Relaxed structures: Al0.5Ga0.5N/Al0.875Ga0.125N on AlN(0001)

Each layer is strained to the substrate's lattice, and an alloy is one quasirandom cell.

A superlattice of the two layers (Al36Ga12N48), relaxed in r2SCAN:
96
Lattice="6.204 0 0 -3.102 5.3728 0 0 0 30.3738" pbc="T T T"
N 4.654 0.934 0.644
N -0.037 3.563 0.644
N 3.14 3.564 0.64
N 1.551 0.892 0.662
Al 0.003 1.791 1.265
Al 3.1 1.792 1.26
Al -1.551 4.478 1.274
Ga 1.552 4.476 1.274
N 0.034 1.809 3.166
N 3.069 1.811 3.154
N 1.553 4.441 3.224
N -1.552 4.478 3.184
Al 1.556 0.896 3.789
Ga 4.649 0.904 3.815
Al -0.007 3.58 3.793
Al 3.109 3.575 3.799
N 1.589 0.914 5.694
N 3.105 3.539 5.697
N -0.001 3.582 5.685
N 4.618 0.915 5.77
Ga 0.011 1.791 6.369
Al 3.094 1.797 6.371
Ga -1.554 4.478 6.365
Ga 1.556 4.466 6.377
N 0.005 1.791 8.317
N 3.095 1.832 8.278
N -1.587 4.462 8.328
N 1.584 4.456 8.345
Ga 1.558 0.897 8.981
Ga 4.643 0.903 8.965
Ga -0.006 3.584 8.98
Al 3.105 3.575 8.963
N 4.651 0.936 10.934
N -0.037 3.563 10.936
N 3.14 3.559 10.869
N 1.553 0.894 10.953
Al 0.003 1.791 11.538
Al 3.099 1.799 11.533
Al -1.558 4.474 11.538
Ga 1.559 4.471 11.533
N 0.033 1.811 13.433
N 3.067 1.816 13.43
N -1.555 4.475 13.449
N 1.554 4.437 13.487
Al 1.551 0.895 14.055
Ga 4.652 0.903 14.076
Al -0.007 3.58 14.067
Al 3.108 3.579 14.076
N 1.551 0.896 15.958
N 4.652 0.897 16.029
N -0.002 3.58 15.968
N 3.104 3.58 15.973
Al 0.008 1.793 16.582
Al 3.094 1.792 16.585
Al -1.551 4.48 16.571
Al 1.55 4.47 16.583
N 0.005 1.791 18.477
N 3.096 1.791 18.478
N -1.551 4.48 18.467
N 1.551 4.474 18.483
Al 1.551 0.893 19.085
Al 4.653 0.898 19.072
Al -0.005 3.581 19.075
Al 3.106 3.582 19.075
N 1.551 0.892 20.986
N 4.653 0.934 20.97
N -0.037 3.564 20.965
N 3.139 3.564 20.965
Al 0.003 1.792 21.586
Al 3.099 1.792 21.585
Al -1.551 4.478 21.598
Ga 1.551 4.474 21.596
N 0.034 1.812 23.482
N 3.068 1.812 23.482
N 1.551 4.439 23.545
N -1.551 4.477 23.506
Al 1.551 0.896 24.108
Ga 4.653 0.904 24.131
Al -0.007 3.578 24.123
Al 3.109 3.578 24.124
N 1.551 0.896 26.011
N -0.002 3.579 26.022
N 3.104 3.579 26.023
N 4.653 0.898 26.084
Al 0.008 1.793 26.636
Al 3.094 1.793 26.636
Al -1.551 4.479 26.623
Al 1.551 4.469 26.634
N 0.006 1.791 28.529
N 3.097 1.79 28.529
N -1.55 4.48 28.518
N 1.551 4.474 28.533
Al 1.551 0.893 29.136
Al 4.654 0.898 29.121
Al -0.004 3.581 29.126
Al 3.107 3.581 29.126

A superlattice of the two layers (Al33Ga15N48), relaxed in r2SCAN:
96
Lattice="6.204 0 0 -3.102 5.3728 0 0 0 30.3738" pbc="T T T"
N 0.033 1.81 0.623
N 3.067 1.812 0.612
N -1.553 4.479 0.641
N 1.552 4.441 0.68
Al 1.554 0.897 1.244
Al -0.008 3.58 1.248
Ga 4.648 0.905 1.267
Al 3.109 3.576 1.254
N 1.588 0.914 3.143
N 3.105 3.54 3.146
N -0.002 3.583 3.134
N 4.618 0.915 3.216
Ga 0.01 1.792 3.813
Al 3.093 1.797 3.815
Ga -1.554 4.479 3.811
Ga 1.555 4.468 3.822
N 3.095 1.832 5.716
N 0.005 1.792 5.756
N -1.586 4.462 5.767
N 1.584 4.456 5.784
Ga 1.559 0.897 6.415
Ga 4.644 0.903 6.402
Ga -0.005 3.584 6.417
Al 3.106 3.574 6.397
N 3.142 3.559 8.296
N 1.554 0.894 8.381
N 4.652 0.936 8.363
N -0.036 3.563 8.369
Al 0.004 1.789 8.966
Al 3.1 1.799 8.957
Al -1.558 4.475 8.965
Ga 1.562 4.471 8.961
N 3.068 1.816 10.845
N 0.034 1.808 10.857
N 1.557 4.439 10.91
N -1.557 4.477 10.871
Al 1.555 0.896 11.474
Ga 4.65 0.904 11.497
Al -0.006 3.579 11.475
Al 3.109 3.576 11.495
N 1.588 0.915 13.372
N 4.62 0.916 13.445
N 3.106 3.54 13.388
N -0.001 3.58 13.36
Al 3.094 1.793 14.048
Ga -1.55 4.48 14.042
Ga 0.011 1.792 14.053
Ga 1.552 4.468 14.053
N 3.096 1.79 15.95
N 0.005 1.791 16.009
N -1.55 4.48 15.999
N 1.55 4.474 16.015
Al 1.557 0.897 16.589
Al 4.647 0.902 16.575
Al -0.004 3.581 16.59
Al 3.106 3.574 16.577
N 1.553 0.893 18.486
N 4.65 0.936 18.469
N -0.037 3.563 18.472
N 3.14 3.559 18.464
Al 0.003 1.791 19.084
Al 3.099 1.792 19.09
Al -1.552 4.478 19.095
Ga 1.552 4.474 19.092
N 0.034 1.811 20.975
N 3.067 1.812 20.978
N 1.551 4.439 21.036
N -1.552 4.477 20.998
Al 1.55 0.895 21.6
Ga 4.653 0.903 21.621
Al -0.007 3.578 21.612
Al 3.108 3.579 21.614
N 1.55 0.896 23.496
N -0.002 3.579 23.505
N 3.104 3.579 23.507
N 4.653 0.897 23.567
Al 0.007 1.793 24.117
Al 3.094 1.793 24.117
Al -1.551 4.479 24.104
Al 1.55 4.47 24.115
N 0.005 1.791 26.003
N 3.096 1.791 26.004
N -1.551 4.48 25.993
N 1.55 4.474 26.008
Al 1.55 0.893 26.608
Al 4.653 0.898 26.594
Al -0.005 3.581 26.598
Al 3.106 3.582 26.596
N 1.55 0.892 28.503
N 4.653 0.935 28.485
N -0.038 3.563 28.484
N 3.139 3.564 28.48
Al 0.002 1.791 29.103
Al 3.099 1.792 29.097
Al -1.552 4.479 29.111
Ga 1.552 4.476 29.109
